Relaxed surfaces of V5SiC2 (Immm)

Miller indices refer to the conventional cell with roughly a = 3.0 Å, b = 5.3 Å, c = 10.9 Å. A slab's termination, or an adsorbate's site, needn't be the most stable one. Unless it was free, the lattice is the bulk crystal's, which may come from another functional.

A (001) slab (6 C, 3 Si and 15 V atoms), relaxed in r2SCAN:
24
Lattice="3.0304 0 0 0 5.3257 0 0 0 29.8823" pbc="T T F"
C 0 0 7.369
V 1.515 1.249 7.831
V 1.515 4.076 7.831
Si 0 2.663 9.377
V 0 0 9.496
V 1.515 1.354 11.095
V 1.515 3.972 11.095
C 0 0 11.653
C 1.515 2.663 12.76
V 0 1.324 13.293
V 0 4.002 13.293
Si 1.515 0 14.941
V 1.515 2.663 14.941
V 0 1.324 16.589
V 0 4.002 16.589
C 1.515 2.663 17.122
C 0 0 18.23
V 1.515 1.354 18.788
V 1.515 3.972 18.788
V 0 0 20.386
Si 0 2.663 20.505
V 1.515 1.249 22.051
V 1.515 4.076 22.051
C 0 0 22.514

A (013) slab (16 C, 8 Si and 40 V atoms), relaxed in r2SCAN:
64
Lattice="3.0304 0 0 0 19.3822 0 0 0 26.6201" pbc="T T F"
V 0 19.208 7.35
V 1.515 17.397 7.867
V 0 7.487 8.06
V 1.515 4.142 8.367
V 0 14.009 8.366
C 0 5.55 8.52
C 1.515 15.394 8.638
Si 1.515 11.984 8.75
Si 0 2.118 8.765
C 1.515 8.56 8.821
C 0 18.139 9.111
V 0 9.893 9.294
V 1.515 0.118 9.487
V 1.515 6.416 9.639
V 0 16.183 9.733
V 0 4.334 10.293
V 1.515 14.097 10.331
V 1.515 2.273 10.919
V 0 12.045 10.884
V 1.515 8.639 11.042
V 0 18.313 11.276
C 0 10.021 11.41
C 1.515 0.307 11.622
Si 0 6.586 11.745
Si 1.515 16.296 11.862
C 0 3.122 12.09
C 1.515 12.837 12.08
V 1.515 4.541 12.401
V 0 14.257 12.433
V 1.515 10.792 12.653
V 0 1.127 12.78
V 0 8.777 13.199
V 1.515 18.474 13.421
V 1.515 6.742 13.84
V 0 16.459 13.967
V 0 3.329 14.219
V 1.515 12.994 14.187
C 1.515 4.747 14.53
C 0 14.414 14.54
Si 0 10.955 14.758
Si 1.515 1.283 14.875
C 0 7.562 14.998
C 1.515 17.231 15.21
V 1.515 8.939 15.344
V 0 18.612 15.578
V 0 5.596 15.701
V 1.515 15.207 15.736
V 1.515 3.535 16.327
V 0 13.155 16.289
V 1.515 11.069 16.887
V 0 1.453 16.982
V 0 7.752 17.133
V 1.515 17.359 17.326
C 1.515 9.112 17.509
C 0 18.692 17.799
Si 1.515 5.751 17.855
Si 0 15.267 17.871
C 0 11.857 17.983
C 1.515 2.319 18.1
V 0 3.728 18.253
V 1.515 13.243 18.254
V 1.515 0.382 18.56
V 0 9.854 18.754
V 1.515 8.043 19.27

A (103) slab (10 C, 5 Si and 25 V atoms), relaxed in r2SCAN:
40
Lattice="5.3257 0 0 -2.6628 7.1248 0 0 0 25.7862" pbc="T T F"
C 0 1.724 7.584
Si 0 5.268 7.991
V 1.299 0.351 8.172
V 4.026 0.351 8.172
V 2.663 5.233 8.219
V 1.295 3.026 8.409
V 4.031 3.026 8.409
C 2.663 1.607 9.117
C 2.663 6.877 9.615
V -1.316 5.494 10.419
V 1.316 5.494 10.419
V 2.663 3.254 10.549
Si 0 3.264 10.584
V 1.326 1.026 10.686
V 4 1.026 10.686
C 0 6.776 11.503
C 2.663 4.937 11.924
V -1.332 3.573 12.786
V 1.332 3.573 12.786
Si 0 1.325 12.893
V 2.663 1.325 12.893
V -1.331 6.201 13
V 1.331 6.201 13
C 0 4.838 13.862
C 2.663 2.998 14.284
V 1.326 1.623 15.101
V 4 1.623 15.101
V 0 6.521 15.237
Si 2.663 6.51 15.202
V -1.347 4.281 15.367
V 1.347 4.281 15.367
C 0 2.898 16.171
C 2.663 1.043 16.669
V -1.368 6.748 17.377
V 1.368 6.748 17.377
V 1.299 2.298 17.615
V 4.026 2.298 17.615
V 0 4.541 17.567
Si 2.663 4.507 17.796
C 0 0.926 18.202

A (011) slab (12 C, 6 Si and 30 V atoms), relaxed in r2SCAN:
48
Lattice="6.0608 0 0 1.5152 6.0985 0 0 0 28.9336" pbc="T T F"
Si 6.083 1.328 7.353
V 4.588 3.162 7.969
V 1.459 3.255 7.958
C 3.043 4.243 8.822
C 6.045 4.277 8.857
V 1.454 0.23 9.058
V 4.612 0.26 9.072
V 3.025 2.321 9.685
V 6.061 2.339 9.724
V 1.524 4.446 10.189
V 4.535 4.456 10.18
C 3.031 0.379 10.485
C 6.064 0.375 10.57
V 1.532 1.371 11.565
V 4.532 1.379 11.569
Si 3.031 3.48 12.077
Si 6.06 3.481 12.081
V 4.544 5.563 12.546
V 1.517 5.549 12.56
C 1.516 0.514 13.527
C 4.545 0.514 13.525
V 1.517 2.57 13.973
V 4.544 2.571 13.97
V 3.033 4.651 14.469
V 6.058 4.651 14.465
V 3.032 0.632 14.964
V 6.059 0.634 14.96
C 3.031 2.689 15.408
C 6.06 2.689 15.406
V 4.547 3.739 16.387
V 1.513 3.752 16.373
Si 3.031 5.821 16.852
Si 6.061 5.822 16.856
V 3.044 1.824 17.365
V 6.044 1.832 17.369
C 1.512 2.828 18.364
C 4.545 2.824 18.448
V 1.507 4.856 18.745
V 4.557 4.846 18.753
V 1.515 0.864 19.209
V 4.551 0.882 19.249
V 2.964 2.943 19.862
V 6.122 2.973 19.876
C 3.046 5.025 20.077
C 6.048 5.059 20.112
V 2.988 0.041 20.965
V 1.572 6.047 20.976
Si 1.493 1.875 21.58

A (010) slab (8 C, 4 Si and 20 V atoms), relaxed in r2SCAN:
32
Lattice="3.0304 0 0 0 10.9728 0 0 0 25.2296" pbc="T T F"
V 0 2.433 7.788
V 0 8.54 7.788
Si 0 0 8.529
C 1.515 3.302 8.646
C 1.515 7.671 8.646
V 1.515 5.486 8.704
V 1.515 1.593 9.92
V 0 3.89 9.893
V 0 7.082 9.893
V 1.515 9.379 9.92
V 0 0 11.287
C 0 2.2 11.282
Si 1.515 5.486 11.288
C 0 8.773 11.282
V 1.515 1.645 12.605
V 0 3.841 12.625
V 0 7.132 12.625
V 1.515 9.327 12.605
Si 0 0 13.942
C 1.515 3.287 13.948
V 1.515 5.486 13.943
C 1.515 7.686 13.948
V 1.515 1.596 15.337
V 0 3.893 15.31
V 0 7.08 15.31
V 1.515 9.377 15.337
V 0 0 16.525
C 0 2.185 16.584
C 0 8.788 16.584
Si 1.515 5.486 16.7
V 1.515 3.054 17.441
V 1.515 7.919 17.441

A (121) slab (12 C, 6 Si and 30 V atoms), relaxed in r2SCAN:
48
Lattice="6.2839 0 0 -2.5657 7.1604 0 0 0 25.1794" pbc="T T F"
C 5.193 2.959 7.316
V 4.634 1.067 7.53
V 0.141 4.593 7.484
Si 2.548 5.698 7.582
V 0.76 2.205 7.765
V 3.229 3.277 7.937
C 2.611 1.262 7.952
V -1.342 6.836 8.053
C -0.46 5.338 9.274
V 0.951 6.917 9.306
V -0.95 3.315 9.405
V 1.434 4.359 9.625
Si 5.902 0.797 9.652
V 1.994 1.84 9.932
V 3.8 5.453 9.891
C 3.334 3.394 10.007
C 2.865 0.372 11.211
V 4.25 1.926 11.325
V -0.193 5.518 11.317
Si 0.346 2.982 11.626
V 2.189 6.552 11.606
V 0.855 0.442 11.894
V 2.716 4.018 11.888
C 4.092 5.574 11.981
C 3.589 2.565 13.199
V 3.107 0.536 13.285
V -1.319 4.12 13.292
V 5.491 1.587 13.574
Si 1.051 5.157 13.554
V 1.59 2.62 13.863
V 3.431 6.212 13.854
C 1.097 0.607 13.969
C 4.347 4.744 15.172
V -0.597 6.299 15.247
V 3.881 2.686 15.289
Si 4.345 0.182 15.527
V -0.038 3.78 15.555
V 2.347 4.824 15.775
V 0.446 1.221 15.874
C 1.856 2.8 15.906
V 2.739 1.303 17.126
V 4.452 4.861 17.242
C -1.214 6.877 17.228
V 0.637 5.934 17.415
Si 5.133 2.441 17.598
V 3.046 7.072 17.649
V 1.255 3.546 17.695
C 2.488 5.18 17.863

A (015) slab (12 C, 6 Si and 30 V atoms), relaxed in r2SCAN with the first 21 atoms held:
48
Lattice="3.0304 0 0 1.5152 14.4003 0 0 0 26.7495" pbc="T T F"
C 3.03 4.095 11.327
V 3.03 9.848 11.346
V 1.515 14.161 11.338
C 1.515 1.2 11.364
V 1.515 5.535 11.353
V 3.03 2.24 12.36
V 1.515 7.98 12.361
Si 3.03 12.31 12.36
V 1.515 0.372 13.375
V 3.03 4.685 13.367
C 1.515 6.124 13.393
C 3.03 9.019 13.356
V 1.515 10.459 13.382
Si 1.515 2.834 14.389
V 3.03 7.164 14.389
V 1.515 12.904 14.39
V 3.03 0.982 15.411
V 1.515 5.296 15.404
V 3.03 9.609 15.396
C 1.515 11.048 15.422
C 3.03 13.943 15.385
V 1.515 4.384 7.434
C 3.03 5.727 7.407
V 1.515 14.252 7.364
Si 3.03 2.431 8.238
V 1.515 6.727 8.28
V 3.03 12.563 8.262
V 1.515 0.588 9.329
C 1.515 13.552 9.305
V 3.03 4.916 9.362
V 1.515 9.328 9.354
C 3.03 10.723 9.395
V 1.515 3.031 10.322
Si 3.03 7.431 10.255
V 1.515 11.723 10.306
V 3.03 3.403 16.416
V 3.03 12.093 16.399
Si 1.515 7.719 16.473
V 1.515 0.121 17.415
C 1.515 4.453 17.364
V 3.03 5.846 17.365
V 1.515 10.215 17.378
C 3.03 1.506 17.592
V 1.515 2.688 18.225
V 3.03 8.389 18.453
Si 1.515 12.643 18.459
C 1.515 9.387 19.328
V 3.03 10.734 19.301

A (012) slab (12 C, 6 Si and 30 V atoms), relaxed in r2SCAN with the first 22 atoms held:
48
Lattice="3.0304 0 0 0 15.2923 0 0 0 26.4256" pbc="T T F"
V 1.515 5.827 11.114
V 0 13.461 11.101
V 0 3.709 11.302
Si 1.515 11.356 11.302
V 1.515 1.592 11.49
V 0 9.25 11.503
C 1.515 14.771 11.698
C 0 2.149 12.817
V 0 0.036 13.025
V 1.515 7.669 13.012
Si 0 5.564 13.213
V 1.515 13.21 13.213
V 1.515 3.459 13.414
V 0 11.092 13.4
C 0 8.979 13.609
C 1.515 11.65 14.728
V 0 1.878 14.923
V 1.515 9.537 14.936
V 0 7.419 15.123
Si 1.515 15.065 15.123
V 1.515 5.301 15.311
V 0 12.96 15.324
Si 1.515 7.742 7.494
V 0 9.702 7.463
C 1.515 11.026 7.945
V 1.515 13.008 7.877
C 0 13.866 8.897
V 0 11.643 9.214
V 1.515 3.998 9.319
Si 0 1.93 9.381
V 1.515 9.482 9.428
V 0 7.291 9.452
V 1.515 15.066 9.609
C 0 5.266 9.898
C 1.515 7.9 10.868
C 1.515 3.201 15.552
C 0 5.847 16.574
V 0 3.789 16.813
V 1.515 11.384 16.831
V 1.515 1.646 17.021
V 1.515 7.178 17.07
Si 0 9.256 17.096
V 0 14.779 17.224
C 0 12.696 17.425
C 1.515 0.067 18.455
V 1.515 13.197 18.772
V 0 1.328 18.886
V 0 11.291 18.926

A (110) slab (16 C, 8 Si and 40 V atoms), relaxed in r2SCAN:
64
Lattice="6.1275 0 0 0 10.9728 0 0 0 25.0954" pbc="T T F"
Si 0.571 5.486 7.519
V 1.882 1.624 8.13
V 5.034 3.778 8.087
V 5.034 7.195 8.087
V 1.882 9.349 8.13
C 3.122 3.306 8.53
C 3.122 7.667 8.53
V 0.024 0 8.617
C 6.11 2.114 8.551
V 3.032 5.486 8.557
C 6.11 8.859 8.551
V 1.215 3.756 9.233
V 1.215 7.217 9.233
V 4.228 1.649 9.315
V 4.228 9.324 9.315
Si 5.429 5.486 9.826
Si 2.352 0 9.894
V 0.433 1.637 10.611
V 3.51 3.852 10.572
V 3.51 7.121 10.572
V 0.433 9.336 10.611
V 4.648 0 11.244
C 1.596 3.324 11.238
V 1.59 5.486 11.212
C 1.596 7.649 11.238
C 4.65 2.164 11.258
C 4.65 8.809 11.258
V 2.717 1.648 11.891
V 5.792 3.853 11.855
V 5.792 7.12 11.855
V 2.717 9.325 11.891
Si 3.873 5.486 12.541
Si 0.822 0 12.555
V 5.031 1.633 13.241
V 1.979 3.839 13.205
V 1.979 7.134 13.205
V 5.031 9.339 13.241
C 0.045 3.322 13.837
C 0.045 7.651 13.837
V 3.105 0 13.884
C 3.1 2.162 13.857
V 0.047 5.486 13.851
C 3.1 8.81 13.857
V 1.186 1.634 14.524
V 4.262 3.849 14.484
V 4.262 7.123 14.484
V 1.186 9.338 14.524
Si 2.343 5.486 15.201
Si 5.394 0 15.269
V 0.467 3.838 15.781
V 0.467 7.135 15.781
V 3.48 1.731 15.862
V 3.48 9.242 15.862
V 1.663 0 16.538
C 4.713 3.373 16.544
V 4.671 5.486 16.478
C 4.713 7.6 16.544
C 1.573 2.18 16.566
C 1.573 8.793 16.566
V 5.788 1.708 17.009
V 2.813 3.862 16.966
V 2.813 7.11 16.966
V 5.788 9.265 17.009
Si 4.124 0 17.576
